Relaxed surfaces of ScTaN2 (P63/mmc)

Miller indices refer to the conventional cell with roughly a = 3.1 Å, c = 10.6 Å. A slab's termination, or an adsorbate's site, needn't be the most stable one. Unless it was free, the lattice is the bulk crystal's, which may come from another functional.

A (10-11) slab (32 N, 16 Sc and 16 Ta atoms), relaxed in r2SCAN:
64
Lattice="3.0577 0 0 0 21.8333 0 0 0 25.1759" pbc="T T F"
Sc 0 5.072 7.584
Ta 0 13.088 7.816
Ta 1.529 2.383 7.935
N 1.529 11.649 8.114
N 0 0.932 8.176
N 1.529 6.138 8.666
Sc 0 10.208 8.735
N 1.529 14.237 8.712
Sc 1.529 21.28 8.741
N 0 17.309 8.775
N 0 3.459 8.992
N 1.529 8.748 9.293
N 0 19.868 9.254
Sc 0 15.508 9.695
Ta 1.529 18.234 9.675
Ta 0 7.254 9.804
Sc 1.529 4.489 10.146
Ta 1.529 12.572 10.219
Ta 0 1.738 10.354
N 0 11.074 10.733
N 1.529 0.236 10.798
N 1.529 16.51 11.066
N 0 5.563 11.279
Sc 1.529 9.614 11.305
N 0 13.674 11.329
Sc 0 20.554 11.302
N 1.529 2.785 11.556
N 0 8.138 11.832
N 1.529 19.068 11.79
Ta 0 17.57 12.289
Ta 1.529 6.653 12.397
Sc 1.529 14.795 12.412
Sc 0 3.826 12.763
Ta 0 11.968 12.779
Ta 1.529 1.052 12.887
N 1.529 10.484 13.344
N 0 21.387 13.386
N 0 15.837 13.62
N 1.529 4.948 13.847
Sc 0 9.007 13.871
N 1.529 13.059 13.897
Sc 1.529 19.9 13.874
N 0 2.112 14.11
N 1.529 7.547 14.443
N 0 18.385 14.378
Ta 1.529 16.884 14.822
Ta 0 6.05 14.957
Sc 0 14.132 15.03
Ta 1.529 11.367 15.372
Ta 0 0.387 15.501
Sc 1.529 3.114 15.481
N 0 9.874 15.883
N 1.529 20.587 15.922
N 1.529 15.163 16.184
N 1.529 1.312 16.401
Sc 1.529 8.414 16.441
Sc 0 19.175 16.435
N 0 4.384 16.464
N 0 12.483 16.51
N 1.529 17.689 17
N 0 6.972 17.062
Ta 0 16.239 17.241
Ta 1.529 5.533 17.36
Sc 1.529 13.55 17.592
